Relaxed structures: I-42d CaGeN2(100) on P-3m1 BaMg2P2(10-11)

2 cells of CaGeN2(100) on 2 of BaMg2P2(10-11), with [01-1] along [1-210]; the film is strained by −1.6% and −2.6% in the plane and +1.2% along its normal. The learned potential PET-MAD placed the film on the substrate, for up to three pairs of terminations. DFT then relaxed up to 6 Å on each side of the interface, with the rest of the substrate held and the rest of the film rigid, and the same atoms of each slab alone.

The interface (14 Ba, 28 Ca, 28 Ge, 28 Mg, 56 N and 28 P atoms), relaxed in r2SCAN+rVV10:
182
Lattice="-8.7 0 0 -2.175 -8.4632 0 0 0 56" pbc="T T F"
Mg -6.524 -5.278 6.992
Mg -2.175 -5.278 6.992
P -8.698 -4.054 7.385
P -4.348 -4.054 7.385
Ba -6.522 -1.567 7.494
Ba -2.172 -1.567 7.494
P -6.525 -7.644 7.835
P -2.175 -7.644 7.835
Mg -8.699 -6.472 8.659
Mg -4.349 -6.472 8.659
Mg -8.7 -3.612 9.972
Mg -4.35 -3.612 9.972
P -6.526 -2.364 10.726
P -2.175 -2.364 10.726
Ba -6.525 -8.392 10.978
Ba -2.175 -8.392 10.978
P -8.701 -5.937 11.192
P -4.351 -5.937 11.192
Mg -6.525 -4.705 11.936
Mg -2.175 -4.705 11.936
Mg -6.525 -1.924 13.358
Mg -2.175 -1.924 13.358
P -8.7 -0.685 14.145
P -4.35 -0.685 14.145
Ba -8.7 -6.708 14.334
Ba -4.35 -6.708 14.334
P -6.525 -4.267 14.523
P -2.175 -4.267 14.523
Mg -8.7 -3.028 15.309
Mg -4.35 -3.028 15.309
Mg -8.7 -0.247 16.732
Mg -4.35 -0.247 16.732
P -8.7 -7.472 17.518
P -4.35 -7.472 17.518
Ba -6.525 -5.031 17.707
Ba -2.175 -5.031 17.707
P -8.7 -2.59 17.896
P -4.35 -2.59 17.896
Mg -6.525 -1.351 18.683
Mg -2.175 -1.351 18.683
Mg -8.7 -7.033 20.105
Mg -4.35 -7.033 20.105
P -6.525 -5.795 20.892
P -2.175 -5.795 20.892
Ba -8.7 -3.354 21.081
Ba -4.35 -3.354 21.081
P -6.525 -0.913 21.27
P -2.175 -0.913 21.27
Mg -6.525 -8.138 22.056
Mg -2.175 -8.138 22.056
Mg -6.525 -5.356 23.478
Mg -2.175 -5.356 23.478
P -8.687 -4.111 24.19
P -4.356 -4.138 24.281
Ba -2.182 -1.644 24.422
Ba -6.51 -1.656 24.468
P -6.522 -7.676 24.714
P -2.173 -7.694 24.657
Mg -4.326 -6.461 25.479
Mg -8.715 -6.444 25.451
Mg -8.724 -3.648 26.689
Mg -4.279 -3.617 26.834
P -2.141 -2.341 27.482
P -6.502 -2.454 27.66
Ba -2.211 -8.423 27.886
Ba -6.567 -8.459 28.019
P -8.742 -5.906 28.018
P -4.185 -5.985 28.23
Mg -6.421 -4.964 28.627
Mg -2.11 -4.532 28.75
Ca -8.197 -3.012 29.872
N -0.615 -0.736 30.546
N -7.039 -7.686 30.636
N -6.607 -4.577 30.61
N -1.732 -3.631 30.64
Ca -4.172 -7.31 31.287
Ca -4.603 -3.773 31.4
Ge -1.591 -1.907 31.514
Ca -9.703 -8.147 31.603
Ge -7.103 -5.995 31.557
Ge -4.636 -0.454 31.893
Ge -1.425 -4.799 31.965
N -3.285 -1.547 32.25
N -8.778 -5.872 32.446
N -2.911 -5.22 32.863
N -6.028 -6.598 33.015
N -0.858 -2.514 33.119
N -5.933 -0.713 33.093
N -2.719 -8.018 33.36
N -5.708 -3.692 33.461
Ge -2.717 -6.443 34.33
Ge -5.633 -5.305 34.332
Ca -8.313 -4.005 34.26
Ca -2.957 -3.22 34.283
Ge -0.32 -1.141 34.318
Ca -5.253 -8.384 34.381
Ca -8.258 -7.207 34.401
Ge -5.922 -2.108 34.352
N -7.517 -1.754 35.219
N -4.206 -5.951 35.293
N -10.159 -6.62 35.703
N -6.896 -5.144 35.718
N -4.692 -2.347 35.722
N -1.451 -0.879 35.761
N -6.86 -7.988 36.144
N -1.423 -3.756 36.144
Ca -4.012 -7.465 37.084
Ge -6.993 -6.399 37.085
Ge -9.991 -5.345 37.085
Ca -4.275 -4.284 37.084
Ca -7.274 -3.233 37.084
Ge -1.556 -2.168 37.085
Ge -4.553 -1.114 37.085
Ca -7.537 -0.052 37.084
N -8.492 -5.873 38.031
N -3.055 -1.642 38.031
N -5.749 -6.6 38.461
N -2.536 -5.145 38.46
N -9.012 -2.369 38.461
N -5.798 -0.913 38.46
N -2.51 -7.988 38.895
N -5.773 -3.756 38.895
Ca -8.362 -7.465 39.836
Ge -2.643 -6.399 39.837
Ge -5.641 -5.345 39.837
Ca -8.625 -4.284 39.835
Ca -2.925 -3.233 39.836
Ge -5.906 -2.168 39.837
Ge -8.903 -1.114 39.837
Ca -3.187 -0.052 39.835
N -4.142 -5.873 40.783
N -7.405 -1.642 40.783
N -10.099 -6.6 41.212
N -6.886 -5.145 41.211
N -4.662 -2.369 41.212
N -1.448 -0.913 41.211
N -6.86 -7.988 41.646
N -1.423 -3.756 41.646
Ca -4.012 -7.465 42.587
Ge -6.993 -6.399 42.588
Ge -9.991 -5.345 42.588
Ca -4.275 -4.284 42.587
Ca -7.274 -3.233 42.587
Ge -1.556 -2.168 42.588
Ge -4.553 -1.114 42.588
Ca -7.537 -0.052 42.587
N -8.492 -5.873 43.534
N -3.055 -1.642 43.534
N -5.691 -6.506 43.893
N -8.954 -2.274 43.893
N -2.469 -5.074 44.026
N -5.732 -0.842 44.026
N -2.562 -7.962 44.401
N -5.824 -3.731 44.401
Ca -5.357 -8.396 45.229
Ca -8.62 -4.164 45.229
Ge -2.718 -6.383 45.336
Ge -5.703 -5.323 45.345
Ge -5.98 -2.151 45.336
Ge -8.966 -1.091 45.345
Ca -8.387 -7.409 45.407
Ca -2.95 -3.177 45.407
N -4.201 -5.875 46.283
N -7.464 -1.644 46.283
N -7.159 -5.387 46.535
N -1.721 -1.156 46.535
N -10.288 -6.798 46.811
N -4.85 -2.566 46.811
N -6.819 -8.096 47.328
N -1.381 -3.864 47.328
Ge -9.547 -5.499 47.818
Ge -4.109 -1.268 47.818
Ca -4.031 -7.544 48.189
Ge -6.779 -6.331 48.157
Ca -7.294 -3.313 48.189
Ge -1.342 -2.099 48.157
Ca -3.881 -4.274 48.297
Ca -7.143 -0.042 48.297
N -8.436 -6.143 49.022
N -5.313 -5.817 49.008
N -2.999 -1.912 49.022
N -8.575 -1.585 49.008

The strained slab of I-42d CaGeN2(100) alone (28 Ca, 28 Ge and 56 N atoms), relaxed in r2SCAN+rVV10:
112
Lattice="-8.7 0 0 -2.175 -8.4632 0 0 0 33.6" pbc="T T F"
Ca -8.092 -2.995 7.165
N -6.478 -4.464 7.864
N -0.402 -0.746 7.938
N -7.103 -7.577 7.967
N -1.534 -3.524 7.965
Ca -4.015 -7.391 8.847
Ge -6.982 -5.883 8.829
Ca -4.536 -3.702 8.823
Ca -9.55 -8.09 8.933
Ge -1.429 -1.868 8.901
Ge -1.341 -4.743 9.248
Ge -4.538 -0.32 9.199
N -3.147 -1.377 9.552
N -8.664 -5.75 9.764
N -2.832 -5.157 10.156
N -5.915 -6.509 10.345
N -5.789 -0.623 10.456
N -0.824 -2.404 10.573
N -2.597 -7.925 10.73
N -5.625 -3.597 10.833
Ca -8.221 -3.913 11.595
Ca -2.874 -3.186 11.645
Ca -8.173 -7.1 11.726
Ge -2.622 -6.343 11.68
Ge -5.545 -5.224 11.682
Ge -5.825 -2.004 11.709
Ge -8.933 -1.037 11.707
Ca -5.241 -8.382 11.757
N -4.089 -5.798 12.643
N -7.411 -1.639 12.585
N -10.053 -6.487 13.044
N -6.797 -5.028 13.075
N -4.565 -2.207 13.058
N -1.341 -0.73 13.152
N -6.79 -7.863 13.502
N -1.353 -3.632 13.502
Ca -9.642 -8.39 14.442
Ca -3.942 -7.34 14.443
Ge -6.923 -6.274 14.443
Ge -9.921 -5.221 14.444
Ca -4.205 -4.159 14.442
Ca -7.204 -3.109 14.443
Ge -1.486 -2.043 14.443
Ge -4.483 -0.989 14.444
N -8.422 -5.749 15.39
N -2.985 -1.517 15.39
N -5.679 -6.475 15.819
N -2.466 -5.02 15.818
N -8.941 -2.244 15.819
N -5.728 -0.788 15.818
N -2.44 -7.863 16.253
N -5.703 -3.632 16.253
Ca -5.292 -8.39 17.194
Ca -8.292 -7.34 17.194
Ge -2.573 -6.274 17.195
Ge -5.57 -5.221 17.195
Ca -8.555 -4.159 17.194
Ca -2.854 -3.109 17.194
Ge -5.835 -2.043 17.195
Ge -8.833 -0.989 17.195
N -4.072 -5.749 18.141
N -7.335 -1.517 18.141
N -10.029 -6.475 18.571
N -6.816 -5.02 18.569
N -4.591 -2.244 18.571
N -1.378 -0.788 18.569
N -6.79 -7.863 19.005
N -1.353 -3.632 19.005
Ca -9.642 -8.39 19.945
Ca -3.942 -7.34 19.945
Ge -6.923 -6.274 19.946
Ge -9.921 -5.221 19.946
Ca -4.205 -4.159 19.945
Ca -7.204 -3.109 19.945
Ge -1.486 -2.043 19.946
Ge -4.483 -0.989 19.946
N -8.422 -5.749 20.893
N -2.985 -1.517 20.893
N -5.621 -6.381 21.251
N -8.884 -2.149 21.251
N -2.399 -4.949 21.384
N -5.662 -0.717 21.384
N -2.492 -7.838 21.759
N -5.754 -3.606 21.759
Ca -5.287 -8.271 22.588
Ca -8.55 -4.039 22.588
Ge -2.648 -6.258 22.694
Ge -5.633 -5.198 22.703
Ge -5.91 -2.026 22.694
Ge -8.896 -0.967 22.703
Ca -8.317 -7.284 22.765
Ca -2.88 -3.053 22.765
N -4.131 -5.75 23.641
N -7.394 -1.519 23.641
N -7.089 -5.262 23.893
N -1.651 -1.031 23.893
N -10.217 -6.673 24.169
N -4.78 -2.441 24.169
N -6.749 -7.971 24.686
N -1.311 -3.739 24.686
Ge -9.477 -5.375 25.176
Ge -4.039 -1.143 25.176
Ca -3.961 -7.419 25.547
Ge -6.709 -6.206 25.515
Ca -7.224 -3.188 25.547
Ge -1.272 -1.975 25.515
Ca -9.248 -8.381 25.656
Ca -3.811 -4.149 25.656
N -8.366 -6.019 26.381
N -5.242 -5.692 26.366
N -2.929 -1.787 26.381
N -8.505 -1.46 26.366

The interface (14 Ba, 28 Ca, 28 Ge, 28 Mg, 56 N and 28 P atoms), relaxed in r2SCAN+rVV10:
182
Lattice="-8.7 0 0 -2.175 -8.4632 0 0 0 56" pbc="T T F"
Mg -6.524 -5.278 6.81
Mg -2.175 -5.278 6.81
P -8.698 -4.054 7.203
P -4.348 -4.054 7.203
Ba -6.522 -1.567 7.312
Ba -2.172 -1.567 7.312
P -6.525 -7.644 7.653
P -2.175 -7.644 7.653
Mg -8.699 -6.472 8.477
Mg -4.349 -6.472 8.477
Mg -8.7 -3.612 9.79
Mg -4.35 -3.612 9.79
P -6.526 -2.364 10.544
P -2.175 -2.364 10.544
Ba -6.525 -8.392 10.796
Ba -2.175 -8.392 10.796
P -8.701 -5.937 11.01
P -4.351 -5.937 11.01
Mg -6.525 -4.705 11.754
Mg -2.175 -4.705 11.754
Mg -6.525 -1.924 13.176
Mg -2.175 -1.924 13.176
P -8.7 -0.685 13.963
P -4.35 -0.685 13.963
Ba -8.7 -6.708 14.152
Ba -4.35 -6.708 14.152
P -6.525 -4.267 14.341
P -2.175 -4.267 14.341
Mg -8.7 -3.028 15.127
Mg -4.35 -3.028 15.127
Mg -8.7 -0.247 16.55
Mg -4.35 -0.247 16.55
P -8.7 -7.472 17.336
P -4.35 -7.472 17.336
Ba -6.525 -5.031 17.525
Ba -2.175 -5.031 17.525
P -8.7 -2.59 17.714
P -4.35 -2.59 17.714
Mg -6.525 -1.351 18.501
Mg -2.175 -1.351 18.501
Mg -8.7 -7.033 19.923
Mg -4.35 -7.033 19.923
P -6.525 -5.795 20.71
P -2.175 -5.795 20.71
Ba -8.7 -3.354 20.899
Ba -4.35 -3.354 20.899
P -6.525 -0.913 21.088
P -2.175 -0.913 21.088
Mg -6.525 -8.138 21.874
Mg -2.175 -8.138 21.874
Mg -6.525 -5.356 23.296
Mg -2.175 -5.356 23.296
P -8.716 -4.08 24.014
P -4.357 -4.125 24.095
Ba -6.549 -1.666 24.348
Ba -2.212 -1.616 24.267
P -6.566 -7.685 24.494
P -2.226 -7.687 24.471
Mg -8.755 -6.459 25.195
Mg -4.412 -6.455 25.274
Mg -8.873 -3.636 26.506
Mg -4.412 -3.548 26.623
N -6.434 -2.887 26.974
P -2.26 -2.283 27.434
P -8.839 -5.926 27.675
Ba -6.543 -8.197 27.84
Ba -2.332 -8.248 27.85
P -4.372 -5.841 28.076
Mg -6.665 -4.768 28.096
P -6.864 -2.233 28.401
Mg -2.109 -4.556 28.575
N -5.63 -6.047 29.323
N -7.281 -3.309 29.479
N -0.63 -0.17 30.342
Ca -2.268 -1.621 30.848
Ca -7.464 -5.345 30.888
Ge -5.082 -0.226 31.086
Ca -4.454 -6.723 31.239
Ge -1.825 -4.689 31.175
Ge -10.437 -7.468 31.284
Ge -4.811 -3.308 31.251
Ca -7.887 -1.945 31.274
N -8.832 -8.301 31.965
N -3.384 -4.133 32.116
N -3.828 -0.425 32.434
N -9.197 -4.667 32.482
N -6.038 -3.151 32.63
N -2.6 -7.265 32.927
N -6.156 -6.079 32.921
N -0.852 -1.848 32.983
Ca -8.962 -6.575 33.808
Ge -5.992 -7.667 33.892
Ge -6.245 -4.502 33.922
Ge -9.229 -3.442 33.886
Ca -3.377 -2.26 33.865
Ca -6.442 -1.255 34.012
Ge -0.815 -0.257 33.967
Ca -3.212 -5.427 34.074
N -4.557 -8.3 34.874
N -7.755 -3.997 34.853
N -7.307 -7.609 35.219
N -1.828 -3.376 35.249
N -5.105 -4.842 35.367
N -8.335 -0.621 35.368
N -1.701 -6.184 35.726
N -4.964 -1.952 35.726
Ge -10.268 -7.773 36.668
Ca -4.549 -6.707 36.667
Ca -7.549 -5.657 36.667
Ge -1.833 -4.595 36.668
Ge -4.831 -3.541 36.668
Ca -7.812 -2.475 36.667
Ca -2.112 -1.425 36.667
Ge -5.096 -0.363 36.668
N -8.769 -8.299 37.614
N -3.332 -4.067 37.614
N -2.812 -7.572 38.044
N -9.288 -4.795 38.042
N -6.075 -3.34 38.044
N -3.851 -0.564 38.042
N -6.051 -6.184 38.478
N -0.614 -1.952 38.478
Ge -5.918 -7.773 39.419
Ca -8.899 -6.707 39.419
Ca -3.199 -5.657 39.418
Ge -6.183 -4.595 39.419
Ge -9.181 -3.541 39.419
Ca -3.462 -2.475 39.419
Ca -6.462 -1.425 39.418
Ge -0.746 -0.363 39.419
N -4.419 -8.299 40.366
N -7.682 -4.067 40.366
N -7.162 -7.572 40.795
N -4.938 -4.795 40.794
N -1.725 -3.34 40.795
N -8.201 -0.564 40.794
N -1.701 -6.184 41.229
N -4.964 -1.952 41.229
Ge -10.268 -7.773 42.171
Ca -4.549 -6.707 42.17
Ca -7.549 -5.657 42.169
Ge -1.833 -4.595 42.171
Ge -4.831 -3.541 42.171
Ca -7.812 -2.475 42.17
Ca -2.112 -1.425 42.169
Ge -5.096 -0.363 42.171
N -8.769 -8.299 43.117
N -3.332 -4.067 43.117
N -9.228 -4.707 43.486
N -3.791 -0.476 43.486
N -2.747 -7.482 43.632
N -6.01 -3.251 43.632
N -6.034 -6.109 43.991
N -0.596 -1.877 43.991
Ca -9.109 -6.678 44.796
Ca -3.671 -2.446 44.796
Ge -5.974 -7.721 44.887
Ge -9.237 -3.489 44.887
Ca -3.295 -5.571 44.978
Ge -6.236 -4.549 44.965
Ca -6.558 -1.339 44.978
Ge -0.799 -0.317 44.965
N -4.507 -8.263 45.915
N -7.769 -4.031 45.915
N -7.423 -7.697 46.058
N -1.985 -3.466 46.058
N -5.026 -4.861 46.375
N -8.289 -0.629 46.375
N -1.822 -6.192 46.864
N -5.085 -1.961 46.864
Ca -7.702 -5.819 47.558
Ge -1.723 -4.471 47.646
Ca -2.265 -1.587 47.558
Ge -4.985 -0.239 47.646
Ge -10.052 -7.819 47.661
Ge -4.614 -3.587 47.661
Ca -4.282 -6.734 47.883
Ca -7.545 -2.502 47.883
N -6.259 -4.341 49.006
N -0.821 -0.11 49.006
N -5.975 -5.481 49.246
N -0.537 -1.25 49.246

The strained slab of I-42d CaGeN2(100) alone (28 Ca, 28 Ge and 56 N atoms), relaxed in r2SCAN+rVV10:
112
Lattice="-8.7 0 0 -2.175 -8.4632 0 0 0 34.56" pbc="T T F"
N -7.69 -3.75 6.538
N -7.692 -3.976 7.612
N -6.769 -7.085 8.922
N -0.931 -0.057 9.093
Ca -2.576 -1.381 9.702
Ca -8.18 -1.734 9.78
Ca -4.705 -6.59 9.872
Ge -1.934 -4.457 9.908
Ge -5.098 -3.152 9.905
Ge -7.48 -8.198 10.043
Ge -2.026 -7.341 9.961
Ca -7.759 -5.251 9.982
N -9.183 -8.289 10.661
N -3.64 -3.955 10.693
N -6.441 -3.267 11.156
N -4.252 -0.484 11.36
N -9.654 -4.763 11.508
N -2.909 -7.185 11.623
N -6.331 -6.05 11.748
N -0.965 -1.792 11.704
Ca -6.702 -1.389 12.649
Ge -6.18 -7.616 12.721
Ca -9.295 -6.731 12.668
Ca -3.29 -5.273 12.697
Ge -6.411 -4.462 12.682
Ge -9.392 -3.371 12.681
Ca -3.562 -2.212 12.703
Ge -1 -0.183 12.686
N -4.731 -8.275 13.636
N -7.847 -3.791 13.616
N -7.423 -7.413 14.073
N -5.17 -4.657 14.056
N -1.93 -3.191 14.079
N -8.434 -0.433 14.05
N -1.926 -6.042 14.491
N -5.189 -1.81 14.491
Ge -10.493 -7.63 15.433
Ca -4.774 -6.565 15.432
Ca -7.774 -5.515 15.432
Ge -2.058 -4.453 15.433
Ge -5.056 -3.399 15.433
Ca -8.037 -2.333 15.432
Ca -2.337 -1.283 15.432
Ge -5.321 -0.221 15.433
N -8.994 -8.156 16.379
N -3.557 -3.925 16.379
N -3.037 -7.429 16.809
N -9.513 -4.653 16.808
N -6.3 -3.198 16.809
N -4.075 -0.422 16.808
N -6.276 -6.042 17.243
N -0.839 -1.81 17.243
Ge -6.143 -7.63 18.184
Ca -9.124 -6.565 18.184
Ca -3.424 -5.515 18.183
Ge -6.408 -4.453 18.184
Ge -9.406 -3.399 18.184
Ca -3.687 -2.333 18.184
Ca -6.687 -1.283 18.183
Ge -0.971 -0.221 18.184
N -4.644 -8.156 19.131
N -7.906 -3.925 19.131
N -7.387 -7.429 19.56
N -5.163 -4.653 19.559
N -1.95 -3.198 19.56
N -8.426 -0.422 19.559
N -1.926 -6.042 19.994
N -5.189 -1.81 19.994
Ge -10.493 -7.63 20.936
Ca -4.774 -6.565 20.935
Ca -7.774 -5.515 20.935
Ge -2.058 -4.453 20.936
Ge -5.056 -3.399 20.936
Ca -8.037 -2.333 20.935
Ca -2.337 -1.283 20.935
Ge -5.321 -0.221 20.936
N -8.994 -8.156 21.882
N -3.557 -3.925 21.882
N -9.453 -4.565 22.251
N -4.016 -0.334 22.251
N -2.972 -7.34 22.397
N -6.235 -3.109 22.397
N -6.259 -5.966 22.756
N -0.821 -1.735 22.756
Ca -9.334 -6.535 23.561
Ca -3.896 -2.304 23.561
Ge -6.199 -7.579 23.652
Ca -3.52 -5.428 23.743
Ge -6.461 -4.407 23.73
Ge -9.461 -3.347 23.652
Ca -6.783 -1.197 23.743
Ge -1.024 -0.175 23.73
N -4.732 -8.121 24.68
N -7.994 -3.889 24.68
N -7.648 -7.555 24.823
N -2.21 -3.323 24.823
N -5.251 -4.718 25.14
N -8.514 -0.487 25.14
N -2.047 -6.05 25.629
N -5.31 -1.819 25.629
Ca -7.927 -5.677 26.323
Ca -2.49 -1.445 26.323
Ge -10.276 -7.677 26.426
Ge -1.948 -4.329 26.411
Ge -4.839 -3.445 26.426
Ge -5.21 -0.097 26.411
Ca -4.507 -6.592 26.648
Ca -7.769 -2.36 26.648
N -3.221 -8.431 27.771
N -6.484 -4.199 27.771
N -6.2 -5.339 28.011
N -0.762 -1.107 28.011
